Relaxed structures: P63/mmc Ta2AlC(0001) on P21/c Pt5Se4(001)

15 cells of Ta2AlC(0001) on 4 of Pt5Se4(001), with [11-20] along [010]; the film is strained by +0.8% and −0.6% in the plane and +0.4% along its normal. The learned potential PET-MAD placed the film on the substrate, for up to three pairs of terminations. DFT then relaxed up to 6 Å on each side of the interface, with the rest of the substrate held and the rest of the film rigid, and the same atoms of each slab alone.

The interface (30 Al, 30 C, 60 Pt, 48 Se and 60 Ta atoms), relaxed in r2SCAN+rVV10:
228
Lattice="-9.2729 0 0 -4.6365 -13.205 0 0 0 43.2" pbc="T T F"
Pt -8.51 -8.835 7.467
Pt -3.874 -8.835 7.467
Se -7.114 -6.872 7.469
Se -2.478 -6.872 7.469
Pt -8.51 -2.233 7.467
Pt -3.874 -2.233 7.467
Se -7.114 -0.269 7.469
Se -2.478 -0.269 7.469
Se -9.912 -10.816 7.565
Se -5.275 -10.816 7.565
Se -9.912 -4.213 7.565
Se -5.275 -4.213 7.565
Pt -13.136 -12.114 9.114
Pt -8.5 -12.114 9.114
Pt -10.104 -7.713 9.149
Pt -5.467 -7.713 9.149
Pt -8.5 -5.511 9.114
Pt -3.863 -5.511 9.114
Pt -5.467 -1.111 9.149
Pt -0.831 -1.111 9.149
Pt -11.545 -9.957 9.187
Pt -6.908 -9.957 9.187
Pt -6.908 -3.355 9.187
Pt -2.272 -3.355 9.187
Se -11.442 -12.983 10.7
Se -6.805 -12.983 10.7
Se -8.661 -9.024 10.7
Se -4.024 -9.024 10.7
Se -11.442 -6.38 10.7
Se -6.805 -6.38 10.7
Se -8.661 -2.421 10.7
Se -4.024 -2.421 10.7
Pt -10.025 -11.028 11.025
Pt -5.389 -11.028 11.025
Pt -10.025 -4.426 11.025
Pt -5.389 -4.426 11.025
Pt -7.71 -7.72 12.712
Pt -3.074 -7.72 12.712
Pt -7.71 -1.117 12.712
Pt -3.074 -1.117 12.712
Se -9.097 -12.335 13.022
Se -4.46 -12.335 13.022
Se -9.097 -5.732 13.022
Se -4.46 -5.732 13.022
Se -10.966 -9.701 13.089
Se -6.33 -9.701 13.089
Se -6.33 -3.099 13.089
Se -1.693 -3.099 13.089
Pt -12.369 -10.994 14.629
Pt -7.732 -10.994 14.629
Pt -9.273 -8.809 14.607
Pt -4.636 -8.809 14.607
Pt -10.814 -6.625 14.584
Pt -6.177 -6.625 14.584
Pt -7.732 -4.391 14.629
Pt -3.096 -4.391 14.629
Pt -9.273 -2.207 14.607
Pt -4.636 -2.207 14.607
Pt -6.177 -0.022 14.584
Pt -1.541 -0.022 14.584
Se -7.58 -7.917 16.125
Se -2.943 -7.917 16.125
Se -7.58 -1.315 16.125
Se -2.943 -1.315 16.125
Se -9.449 -11.886 16.191
Se -4.813 -11.886 16.191
Se -9.449 -5.283 16.191
Se -4.813 -5.283 16.191
Pt -10.836 -9.898 16.502
Pt -6.199 -9.898 16.502
Pt -6.199 -3.296 16.502
Pt -1.563 -3.296 16.502
Pt -8.536 -6.63 18.119
Pt -3.883 -6.611 18.127
Pt -13.159 -13.187 18.22
Pt -3.862 -0.027 18.212
Se -7.109 -4.674 18.416
Se -5.198 -8.652 18.499
Se -9.931 -8.594 18.547
Se -2.48 -4.651 18.473
Se -5.225 -2.017 18.539
Se -0.683 -1.924 18.535
Se -11.721 -11.258 18.595
Se -7.077 -11.284 18.62
Pt -6.903 -7.767 19.929
Pt -8.514 -3.273 19.907
Pt -11.632 -7.689 19.986
Pt -5.411 -5.553 19.988
Pt -10.051 -5.523 19.993
Pt -3.837 -3.314 20.023
Pt -6.897 -1.14 20.014
Pt -10.02 -12.175 20.115
Pt -8.543 -9.874 20.071
Pt -3.877 -9.879 20.12
Pt -5.397 -12.155 20.214
Pt -2.315 -1.13 20.152
Se -8.482 -6.73 21.444
Se -6.894 -4.263 21.536
Se -4.036 -6.833 21.702
Se -8.484 -0.234 21.698
Se -2.121 -4.181 21.844
Se -4.046 -0.323 21.81
Pt -9.97 -8.506 21.882
Pt -5.455 -2.429 21.898
Pt -9.878 -2.262 21.942
Se -7.007 -10.817 21.957
Se -11.477 -10.497 21.964
Pt -5.444 -8.789 21.989
Ta -3.717 -9.44 24.048
Ta -11.457 -6.775 24.049
Ta -8.334 -12.061 24.055
Ta -11.457 -12.008 24.122
Ta -5.266 -12.038 24.114
Ta -8.415 -6.757 24.055
Ta -5.291 -6.769 24.08
Ta -9.917 -4.051 24.084
Ta -6.819 -4.078 24.079
Ta -3.73 -4.075 24.062
Ta -8.376 -1.445 24.084
Ta -2.173 -1.448 24.09
Ta -9.933 -9.438 24.217
Ta -6.856 -9.385 24.181
Ta -5.283 -1.383 24.192
C -13.011 -12.889 25.339
C -6.823 -12.888 25.333
C -5.281 -10.26 25.306
C -9.932 -7.604 25.34
C -6.856 -7.59 25.327
C -3.744 -7.608 25.271
C -8.382 -4.976 25.291
C -5.285 -4.964 25.291
C -2.199 -4.974 25.269
C -9.928 -2.319 25.34
C -6.829 -2.319 25.341
C -3.727 -2.327 25.309
C -9.915 -12.856 25.394
C -11.49 -10.278 25.378
C -8.378 -10.277 25.387
Ta -13.029 -11.118 26.602
Ta -9.919 -11.132 26.632
Ta -6.828 -11.125 26.612
Ta -11.499 -8.474 26.589
Ta -8.383 -8.461 26.614
Ta -5.283 -8.473 26.565
Ta -9.935 -5.834 26.566
Ta -6.838 -5.831 26.556
Ta -3.747 -5.826 26.552
Ta -8.37 -3.211 26.581
Ta -5.281 -3.199 26.584
Ta -2.202 -3.203 26.586
Ta -6.849 -0.555 26.623
Ta -3.729 -0.552 26.612
Ta -0.653 -0.561 26.586
Al -11.47 -11.998 28.824
Al -8.379 -11.998 28.824
Al -5.288 -11.998 28.824
Al -9.925 -9.357 28.824
Al -6.834 -9.357 28.824
Al -3.743 -9.357 28.824
Al -11.47 -6.716 28.824
Al -8.379 -6.716 28.824
Al -5.288 -6.716 28.824
Al -9.925 -4.075 28.824
Al -6.834 -4.075 28.824
Al -3.743 -4.075 28.824
Al -8.379 -1.434 28.824
Al -5.288 -1.434 28.824
Al -2.197 -1.434 28.824
Ta -13.015 -11.123 31.056
Ta -9.924 -11.123 31.056
Ta -6.833 -11.123 31.056
Ta -11.469 -8.482 31.056
Ta -8.378 -8.482 31.056
Ta -5.287 -8.482 31.056
Ta -9.924 -5.841 31.056
Ta -6.833 -5.841 31.056
Ta -3.742 -5.841 31.056
Ta -8.378 -3.2 31.056
Ta -5.287 -3.2 31.056
Ta -2.196 -3.2 31.056
Ta -6.833 -0.559 31.056
Ta -3.742 -0.559 31.056
Ta -0.651 -0.559 31.056
C -13.014 -12.885 32.322
C -9.923 -12.885 32.322
C -6.832 -12.885 32.322
C -11.468 -10.244 32.322
C -8.377 -10.244 32.322
C -5.286 -10.244 32.322
C -9.923 -7.603 32.322
C -6.832 -7.603 32.322
C -3.741 -7.603 32.322
C -8.377 -4.962 32.322
C -5.286 -4.962 32.322
C -2.195 -4.962 32.322
C -9.923 -2.321 32.322
C -6.832 -2.321 32.322
C -3.741 -2.321 32.322
Ta -11.469 -12.009 33.573
Ta -8.378 -12.009 33.573
Ta -5.287 -12.009 33.573
Ta -9.924 -9.368 33.573
Ta -6.832 -9.368 33.573
Ta -3.741 -9.368 33.573
Ta -11.469 -6.727 33.573
Ta -8.378 -6.727 33.573
Ta -5.287 -6.727 33.573
Ta -9.923 -4.086 33.573
Ta -6.832 -4.086 33.573
Ta -3.741 -4.086 33.573
Ta -8.378 -1.445 33.573
Ta -5.287 -1.445 33.573
Ta -2.196 -1.445 33.573
Al -13.014 -11.132 35.796
Al -9.923 -11.132 35.796
Al -6.832 -11.132 35.796
Al -11.469 -8.491 35.796
Al -8.378 -8.491 35.796
Al -5.287 -8.491 35.796
Al -9.923 -5.85 35.796
Al -6.832 -5.85 35.796
Al -3.741 -5.85 35.796
Al -8.378 -3.209 35.796
Al -5.287 -3.209 35.796
Al -2.196 -3.209 35.796
Al -6.832 -0.568 35.796
Al -3.741 -0.568 35.796
Al -0.65 -0.568 35.796

The strained slab of P63/mmc Ta2AlC(0001) alone (30 Al, 30 C and 60 Ta atoms), relaxed in r2SCAN+rVV10:
120
Lattice="-9.2729 0 0 -4.6365 -13.205 0 0 0 25.6" pbc="T T F"
Ta -11.486 -12.069 6.979
Ta -8.395 -12.069 6.979
Ta -5.304 -12.069 6.979
Ta -9.94 -9.428 6.979
Ta -6.849 -9.428 6.979
Ta -3.758 -9.428 6.979
Ta -11.486 -6.787 6.979
Ta -8.395 -6.787 6.979
Ta -5.304 -6.787 6.979
Ta -9.94 -4.146 6.979
Ta -6.849 -4.146 6.979
Ta -3.758 -4.146 6.979
Ta -8.395 -1.505 6.979
Ta -5.304 -1.505 6.979
Ta -2.213 -1.505 6.979
C -13.025 -12.935 8.184
C -9.934 -12.935 8.184
C -6.843 -12.935 8.184
C -11.48 -10.294 8.184
C -8.389 -10.294 8.184
C -5.298 -10.294 8.184
C -9.934 -7.653 8.184
C -6.843 -7.653 8.184
C -3.752 -7.653 8.184
C -8.389 -5.012 8.184
C -5.298 -5.012 8.184
C -2.207 -5.012 8.184
C -9.934 -2.371 8.184
C -6.843 -2.371 8.184
C -3.752 -2.371 8.184
Ta -13.021 -11.163 9.448
Ta -9.93 -11.163 9.448
Ta -6.839 -11.163 9.448
Ta -11.476 -8.522 9.448
Ta -8.385 -8.522 9.448
Ta -5.294 -8.522 9.448
Ta -9.93 -5.881 9.448
Ta -6.839 -5.881 9.448
Ta -3.748 -5.881 9.448
Ta -8.385 -3.24 9.448
Ta -5.294 -3.24 9.448
Ta -2.203 -3.24 9.448
Ta -6.839 -0.599 9.448
Ta -3.748 -0.599 9.448
Ta -0.657 -0.599 9.448
Al -11.478 -12.043 11.688
Al -8.387 -12.043 11.688
Al -5.296 -12.043 11.688
Al -9.933 -9.402 11.688
Al -6.842 -9.402 11.688
Al -3.751 -9.402 11.688
Al -11.478 -6.761 11.688
Al -8.387 -6.761 11.688
Al -5.296 -6.761 11.688
Al -9.933 -4.12 11.688
Al -6.842 -4.12 11.688
Al -3.751 -4.12 11.688
Al -8.387 -1.479 11.688
Al -5.296 -1.479 11.688
Al -2.205 -1.479 11.688
Ta -13.023 -11.168 13.92
Ta -9.932 -11.168 13.92
Ta -6.841 -11.168 13.92
Ta -11.477 -8.527 13.92
Ta -8.386 -8.527 13.92
Ta -5.295 -8.527 13.92
Ta -9.932 -5.886 13.92
Ta -6.841 -5.886 13.92
Ta -3.75 -5.886 13.92
Ta -8.386 -3.245 13.92
Ta -5.295 -3.245 13.92
Ta -2.204 -3.245 13.92
Ta -6.841 -0.604 13.92
Ta -3.75 -0.604 13.92
Ta -0.659 -0.604 13.92
C -13.022 -12.931 15.186
C -9.931 -12.931 15.186
C -6.84 -12.931 15.186
C -11.476 -10.29 15.186
C -8.385 -10.29 15.186
C -5.294 -10.29 15.186
C -9.931 -7.649 15.186
C -6.84 -7.649 15.186
C -3.749 -7.649 15.186
C -8.385 -5.008 15.186
C -5.294 -5.008 15.186
C -2.203 -5.008 15.186
C -9.931 -2.367 15.186
C -6.84 -2.367 15.186
C -3.749 -2.367 15.186
Ta -11.477 -12.055 16.436
Ta -8.386 -12.055 16.436
Ta -5.295 -12.055 16.436
Ta -9.932 -9.414 16.436
Ta -6.841 -9.414 16.436
Ta -3.75 -9.414 16.436
Ta -11.477 -6.773 16.436
Ta -8.386 -6.773 16.436
Ta -5.295 -6.773 16.436
Ta -9.932 -4.132 16.436
Ta -6.841 -4.132 16.436
Ta -3.75 -4.132 16.436
Ta -8.386 -1.491 16.436
Ta -5.295 -1.491 16.436
Ta -2.204 -1.491 16.436
Al -13.022 -11.178 18.66
Al -9.931 -11.178 18.66
Al -6.84 -11.178 18.66
Al -11.477 -8.537 18.66
Al -8.386 -8.537 18.66
Al -5.295 -8.537 18.66
Al -9.931 -5.896 18.66
Al -6.84 -5.896 18.66
Al -3.749 -5.896 18.66
Al -8.386 -3.255 18.66
Al -5.295 -3.255 18.66
Al -2.204 -3.255 18.66
Al -6.84 -0.614 18.66
Al -3.749 -0.614 18.66
Al -0.658 -0.614 18.66

The interface (30 Al, 30 C, 60 Pt, 48 Se and 60 Ta atoms), relaxed in r2SCAN+rVV10:
228
Lattice="-9.2729 0 0 -4.6365 -13.205 0 0 0 43.2" pbc="T T F"
Pt -8.51 -8.835 7.515
Pt -3.874 -8.835 7.515
Se -7.114 -6.872 7.517
Se -2.478 -6.872 7.517
Pt -8.51 -2.233 7.515
Pt -3.874 -2.233 7.515
Se -7.114 -0.269 7.517
Se -2.478 -0.269 7.517
Se -9.912 -10.816 7.612
Se -5.275 -10.816 7.612
Se -9.912 -4.213 7.612
Se -5.275 -4.213 7.612
Pt -13.136 -12.114 9.162
Pt -8.5 -12.114 9.162
Pt -11.545 -9.957 9.234
Pt -6.908 -9.957 9.234
Pt -10.104 -7.713 9.197
Pt -5.467 -7.713 9.197
Pt -8.5 -5.511 9.162
Pt -3.863 -5.511 9.162
Pt -6.908 -3.355 9.234
Pt -2.272 -3.355 9.234
Pt -5.467 -1.111 9.197
Pt -0.831 -1.111 9.197
Se -11.442 -12.983 10.748
Se -6.805 -12.983 10.748
Se -8.661 -9.024 10.748
Se -4.024 -9.024 10.748
Se -11.442 -6.38 10.748
Se -6.805 -6.38 10.748
Se -8.661 -2.421 10.748
Se -4.024 -2.421 10.748
Pt -10.025 -11.028 11.073
Pt -5.389 -11.028 11.073
Pt -10.025 -4.426 11.073
Pt -5.389 -4.426 11.073
Pt -7.71 -7.72 12.759
Pt -3.074 -7.72 12.759
Pt -7.71 -1.117 12.759
Pt -3.074 -1.117 12.759
Se -9.097 -12.335 13.07
Se -4.46 -12.335 13.07
Se -10.966 -9.701 13.137
Se -6.33 -9.701 13.137
Se -9.097 -5.732 13.07
Se -4.46 -5.732 13.07
Se -6.33 -3.099 13.137
Se -1.693 -3.099 13.137
Pt -10.814 -6.625 14.632
Pt -6.177 -6.625 14.632
Pt -6.177 -0.022 14.632
Pt -1.541 -0.022 14.632
Pt -12.369 -10.994 14.677
Pt -7.732 -10.994 14.677
Pt -9.273 -8.809 14.654
Pt -4.636 -8.809 14.654
Pt -7.732 -4.391 14.677
Pt -3.096 -4.391 14.677
Pt -9.273 -2.207 14.654
Pt -4.636 -2.207 14.654
Se -9.449 -11.886 16.239
Se -4.813 -11.886 16.239
Se -7.58 -7.917 16.172
Se -2.943 -7.917 16.172
Se -9.449 -5.283 16.239
Se -4.813 -5.283 16.239
Se -7.58 -1.315 16.172
Se -2.943 -1.315 16.172
Pt -10.836 -9.898 16.549
Pt -6.199 -9.898 16.549
Pt -6.199 -3.296 16.549
Pt -1.563 -3.296 16.549
Pt -13.166 -13.189 18.189
Pt -8.551 -6.566 18.23
Pt -3.87 -6.588 18.244
Pt -3.875 -0.021 18.224
Se -7.146 -11.228 18.484
Se -7.123 -4.619 18.549
Se -11.747 -11.225 18.57
Se -5.269 -8.574 18.59
Se -9.925 -8.549 18.591
Se -2.546 -4.564 18.62
Se -9.847 -2.02 18.58
Se -5.26 -1.996 18.598
Pt -5.438 -12.094 20.028
Pt -8.493 -9.833 20.048
Pt -6.956 -1.084 20.034
Pt -10.033 -12.117 20.122
Pt -3.858 -9.845 20.131
Pt -11.578 -7.694 20.144
Pt -6.973 -7.644 20.075
Pt -10.088 -5.47 20.134
Pt -5.408 -5.498 20.095
Pt -2.262 -1.141 20.084
Pt -8.467 -3.275 20.151
Pt -3.912 -3.209 20.244
Se -8.579 -0.055 21.541
Se -3.907 -0.265 21.643
Se -6.831 -10.778 21.667
Se -3.995 -6.772 21.666
Se -8.617 -6.737 21.709
Se -11.449 -10.666 21.797
Se -6.677 -4.179 21.82
Se -2.175 -4.034 21.864
Pt -5.468 -8.775 22.016
Pt -9.894 -8.804 22.064
Pt -9.868 -2.059 22.103
Pt -5.592 -1.988 22.198
Al -7.785 -2.705 23.941
Al -6.131 -10.48 24.044
Al -9.284 -10.407 24.036
Al -7.672 -8.07 23.965
Al -3.011 -5.406 24.015
Al -9.335 -0.238 24.015
Al -6.133 -0.216 24.014
Al -3.018 -0.133 24.027
Al -12.259 -10.73 24.133
Al -4.606 -8.012 24.127
Al -9.212 -5.474 24.138
Al -6.205 -5.304 24.089
Al -4.458 -2.807 24.118
Al -10.768 -7.987 24.158
Al -1.537 -2.776 24.183
Ta -12.337 -12.468 26.218
Ta -9.239 -12.422 26.179
Ta -6.143 -12.425 26.198
Ta -7.687 -9.776 26.245
Ta -7.696 -4.484 26.246
Ta -4.591 -4.516 26.235
Ta -10.789 -9.791 26.306
Ta -4.596 -9.79 26.262
Ta -9.224 -7.157 26.296
Ta -6.158 -7.131 26.25
Ta -3.063 -7.145 26.262
Ta -10.775 -4.52 26.287
Ta -9.233 -1.869 26.308
Ta -6.146 -1.888 26.284
Ta -3.055 -1.862 26.264
C -10.783 -11.586 27.485
C -7.689 -11.569 27.469
C -4.598 -11.578 27.487
C -12.332 -8.92 27.524
C -9.228 -8.929 27.529
C -6.142 -8.918 27.507
C -10.781 -6.291 27.53
C -7.686 -6.272 27.518
C -4.603 -6.285 27.51
C -6.136 -3.655 27.514
C -9.236 -3.648 27.535
C -3.054 -3.646 27.515
C -7.682 -1.002 27.514
C -4.601 -0.988 27.487
C -1.509 -0.987 27.508
Ta -6.144 -10.714 28.747
Ta -3.055 -0.128 28.747
Ta -12.325 -10.716 28.756
Ta -9.226 -10.718 28.752
Ta -10.777 -8.063 28.779
Ta -7.679 -8.064 28.777
Ta -4.597 -8.062 28.766
Ta -9.227 -5.417 28.778
Ta -6.138 -5.414 28.765
Ta -3.056 -5.42 28.773
Ta -7.681 -2.779 28.776
Ta -4.592 -2.773 28.766
Ta -1.511 -2.772 28.775
Ta -9.231 -0.133 28.764
Ta -6.136 -0.133 28.755
Al -12.324 -12.467 30.992
Al -9.233 -12.467 30.992
Al -6.142 -12.467 30.992
Al -10.778 -9.826 30.992
Al -7.687 -9.826 30.992
Al -4.596 -9.826 30.992
Al -9.233 -7.185 30.992
Al -6.142 -7.185 30.992
Al -3.051 -7.185 30.992
Al -10.778 -4.544 30.992
Al -7.687 -4.544 30.992
Al -4.596 -4.544 30.992
Al -9.233 -1.903 30.992
Al -6.142 -1.903 30.992
Al -3.051 -1.903 30.992
Ta -12.322 -10.702 33.197
Ta -9.231 -10.702 33.197
Ta -6.14 -10.702 33.197
Ta -10.776 -8.061 33.197
Ta -7.685 -8.061 33.197
Ta -4.594 -8.061 33.197
Ta -9.231 -5.42 33.197
Ta -6.14 -5.42 33.197
Ta -3.049 -5.42 33.197
Ta -7.685 -2.779 33.197
Ta -4.594 -2.779 33.197
Ta -1.503 -2.779 33.197
Ta -9.231 -0.138 33.197
Ta -6.14 -0.138 33.197
Ta -3.049 -0.138 33.197
C -10.776 -11.579 34.458
C -7.685 -11.579 34.458
C -4.594 -11.579 34.458
C -12.322 -8.938 34.458
C -9.231 -8.938 34.458
C -6.14 -8.938 34.458
C -10.776 -6.297 34.458
C -7.685 -6.297 34.458
C -4.594 -6.297 34.458
C -9.231 -3.656 34.458
C -6.14 -3.656 34.458
C -3.049 -3.656 34.458
C -7.685 -1.015 34.458
C -4.594 -1.015 34.458
C -1.503 -1.015 34.458
Ta -12.325 -12.458 35.738
Ta -9.235 -12.458 35.738
Ta -6.144 -12.458 35.738
Ta -10.78 -9.817 35.738
Ta -7.689 -9.817 35.738
Ta -4.598 -9.817 35.738
Ta -9.235 -7.176 35.738
Ta -6.144 -7.176 35.738
Ta -3.053 -7.176 35.738
Ta -10.78 -4.535 35.738
Ta -7.689 -4.535 35.738
Ta -4.598 -4.535 35.738
Ta -9.234 -1.894 35.738
Ta -6.144 -1.894 35.738
Ta -3.053 -1.894 35.738

The strained slab of P63/mmc Ta2AlC(0001) alone (30 Al, 30 C and 60 Ta atoms), relaxed in r2SCAN+rVV10:
120
Lattice="-9.2729 0 0 -4.6365 -13.205 0 0 0 25.6" pbc="T T F"
Al -12.308 -10.697 6.949
Al -9.217 -10.696 6.949
Al -6.126 -10.696 6.949
Al -10.763 -8.055 6.948
Al -7.671 -8.055 6.949
Al -4.58 -8.056 6.949
Al -9.217 -5.414 6.949
Al -6.126 -5.414 6.949
Al -3.036 -5.415 6.949
Al -7.672 -2.773 6.949
Al -4.58 -2.774 6.949
Al -1.489 -2.773 6.949
Al -9.216 -0.132 6.949
Al -6.127 -0.132 6.948
Al -3.035 -0.132 6.949
Ta -12.312 -12.453 9.18
Ta -9.222 -12.453 9.179
Ta -6.13 -12.453 9.179
Ta -10.767 -9.812 9.179
Ta -7.676 -9.812 9.179
Ta -4.585 -9.812 9.18
Ta -9.221 -7.171 9.18
Ta -6.13 -7.171 9.179
Ta -3.039 -7.172 9.18
Ta -10.767 -4.53 9.18
Ta -7.676 -4.53 9.18
Ta -4.585 -4.53 9.18
Ta -9.222 -1.889 9.18
Ta -6.13 -1.889 9.179
Ta -3.039 -1.889 9.18
C -10.767 -11.585 10.428
C -7.676 -11.585 10.428
C -4.585 -11.585 10.429
C -12.312 -8.944 10.429
C -9.222 -8.944 10.428
C -6.131 -8.944 10.428
C -10.767 -6.303 10.429
C -7.676 -6.303 10.428
C -4.585 -6.303 10.429
C -9.222 -3.662 10.429
C -6.131 -3.662 10.429
C -3.039 -3.662 10.429
C -7.676 -1.021 10.429
C -4.585 -1.021 10.428
C -1.494 -1.021 10.428
Ta -12.31 -10.717 11.686
Ta -9.22 -10.717 11.686
Ta -6.128 -10.717 11.686
Ta -10.765 -8.076 11.686
Ta -7.674 -8.076 11.686
Ta -4.583 -8.076 11.686
Ta -9.22 -5.435 11.686
Ta -6.128 -5.435 11.686
Ta -3.038 -5.435 11.686
Ta -7.674 -2.794 11.686
Ta -4.583 -2.794 11.686
Ta -1.492 -2.794 11.686
Ta -9.22 -0.153 11.686
Ta -6.128 -0.153 11.686
Ta -3.038 -0.153 11.686
Al -12.313 -12.479 13.912
Al -9.223 -12.479 13.912
Al -6.132 -12.479 13.912
Al -10.768 -9.838 13.912
Al -7.677 -9.838 13.912
Al -4.586 -9.838 13.912
Al -9.223 -7.197 13.912
Al -6.132 -7.197 13.912
Al -3.041 -7.197 13.912
Al -10.768 -4.556 13.912
Al -7.677 -4.556 13.912
Al -4.586 -4.556 13.912
Al -9.223 -1.915 13.912
Al -6.132 -1.915 13.912
Al -3.041 -1.915 13.912
Ta -12.312 -10.714 16.117
Ta -9.22 -10.714 16.117
Ta -6.129 -10.714 16.117
Ta -10.766 -8.073 16.117
Ta -7.675 -8.073 16.117
Ta -4.584 -8.073 16.117
Ta -9.221 -5.432 16.117
Ta -6.129 -5.432 16.117
Ta -3.038 -5.432 16.117
Ta -7.675 -2.791 16.117
Ta -4.584 -2.791 16.117
Ta -1.493 -2.791 16.117
Ta -9.22 -0.15 16.117
Ta -6.13 -0.15 16.117
Ta -3.038 -0.15 16.117
C -10.766 -11.591 17.378
C -7.675 -11.591 17.378
C -4.584 -11.591 17.378
C -12.311 -8.95 17.378
C -9.22 -8.95 17.378
C -6.129 -8.95 17.378
C -10.766 -6.309 17.378
C -7.675 -6.309 17.378
C -4.584 -6.309 17.378
C -9.22 -3.667 17.378
C -6.129 -3.667 17.378
C -3.039 -3.667 17.378
C -7.675 -1.026 17.378
C -4.584 -1.026 17.378
C -1.493 -1.026 17.378
Ta -12.315 -12.47 18.658
Ta -9.224 -12.47 18.658
Ta -6.133 -12.47 18.658
Ta -10.77 -9.829 18.658
Ta -7.679 -9.829 18.658
Ta -4.588 -9.829 18.658
Ta -9.224 -7.188 18.658
Ta -6.133 -7.188 18.658
Ta -3.042 -7.188 18.658
Ta -10.77 -4.547 18.658
Ta -7.679 -4.547 18.658
Ta -4.588 -4.547 18.658
Ta -9.224 -1.906 18.658
Ta -6.133 -1.906 18.658
Ta -3.042 -1.906 18.658
